Relaxed crystal structures

Lu3Os (Pnma), relaxed in r2SCAN:
{"group": "Pnma", "cell": {"a": 7.274, "b": 8.749, "c": 6.12}, "sites": [["Lu", "4c", 0.0384, 0.25, 0.1242], ["Lu", "8d", 0.1747, 0.0614, 0.6655], ["Os", "4c", 0.382, 0.25, 0.9631]]}

OsGa3 (P42/mnm), relaxed in r2SCAN:
{"group": "P4_2/mnm", "cell": {"a": 6.483, "c": 6.788}, "sites": [["Os", "4f", 0.339, 0.339, 0], ["Ga", "4c", 0, 0.5, 0], ["Ga", "8j", 0.1544, 0.1544, 0.266]]}

La3Os (Pnma), relaxed in r2SCAN:
{"group": "Pnma", "cell": {"a": 7.382, "b": 9.979, "c": 6.811}, "sites": [["La", "4c", 0.0676, 0.25, 0.1388], ["La", "8d", 0.1627, 0.0682, 0.673], ["Os", "4c", 0.3889, 0.25, 0.9513]]}

Sc2OsGa (Fm-3m), relaxed in r2SCAN:
{"group": "Fm-3m", "cell": {"a": 6.519}, "sites": [["Sc", "8c", 0.25, 0.25, 0.25], ["Os", "4a", 0, 0, 0], ["Ga", "4b", 0.5, 0.5, 0.5]]}

Sc2OsTl (Fm-3m), relaxed in r2SCAN:
{"group": "Fm-3m", "cell": {"a": 6.738}, "sites": [["Sc", "8c", 0.25, 0.25, 0.25], ["Os", "4a", 0, 0, 0], ["Tl", "4b", 0.5, 0.5, 0.5]]}

Sc2OsTl (P4/mmm), relaxed in r2SCAN:
{"group": "P4/mmm", "cell": {"a": 3.289, "c": 7.295}, "sites": [["Os", "1a", 0, 0, 0], ["Tl", "1b", 0, 0, 0.5], ["Sc", "2h", 0.5, 0.5, 0.2086]]}

ScOsGa2 (Pm-3m), relaxed in r2SCAN:
{"group": "Pm-3m", "cell": {"a": 6.339}, "sites": [["Os", "1a", 0, 0, 0], ["Os", "3d", 0.5, 0, 0], ["Sc", "3c", 0, 0.5, 0.5], ["Sc", "1b", 0.5, 0.5, 0.5], ["Ga", "8g", 0.2304, 0.2304, 0.2304]]}

ScOsGa2 (P4/mmm), relaxed in r2SCAN:
{"group": "P4/mmm", "cell": {"a": 3.103, "c": 6.714}, "sites": [["Os", "1a", 0, 0, 0], ["Sc", "1b", 0, 0, 0.5], ["Ga", "2h", 0.5, 0.5, 0.2081]]}

ScOsGaAl (P4/nmm), relaxed in r2SCAN:
{"group": "P4/nmm", "origin": 2, "cell": {"a": 4.456, "c": 6.151}, "sites": [["Al", "2a", 0.75, 0.25, 0], ["Ga", "2b", 0.75, 0.25, 0.5], ["Os", "2c", 0.25, 0.25, 0.2506], ["Sc", "2c", 0.25, 0.25, 0.7408]]}

Sc2OsGa (P4/mmm), relaxed in r2SCAN:
{"group": "P4/mmm", "cell": {"a": 3.297, "c": 6.464}, "sites": [["Os", "1a", 0, 0, 0], ["Ga", "1b", 0, 0, 0.5], ["Sc", "2h", 0.5, 0.5, 0.2334]]}

Sc4FeOsTl2 (P4/mmm), relaxed in r2SCAN:
{"group": "P4/mmm", "cell": {"a": 3.3, "c": 14.464}, "sites": [["Os", "1a", 0, 0, 0], ["Fe", "1b", 0, 0, 0.5], ["Tl", "2g", 0, 0, 0.2528], ["Sc", "2h", 0.5, 0.5, 0.105], ["Sc", "2h", 0.5, 0.5, 0.3945]]}

Sc4Os2TlGa (I4/mmm), relaxed in r2SCAN:
{"group": "I4/mmm", "cell": {"a": 4.655, "c": 13.797}, "sites": [["Ga", "2a", 0, 0, 0], ["Tl", "2b", 0, 0, 0.5], ["Os", "4e", 0, 0, 0.2495], ["Sc", "8g", 0, 0.5, 0.1399]]}

Y2OsTl (P4/mmm), relaxed in r2SCAN:
{"group": "P4/mmm", "cell": {"a": 3.466, "c": 7.838}, "sites": [["Os", "1a", 0, 0, 0], ["Tl", "1b", 0, 0, 0.5], ["Y", "2h", 0.5, 0.5, 0.2096]]}
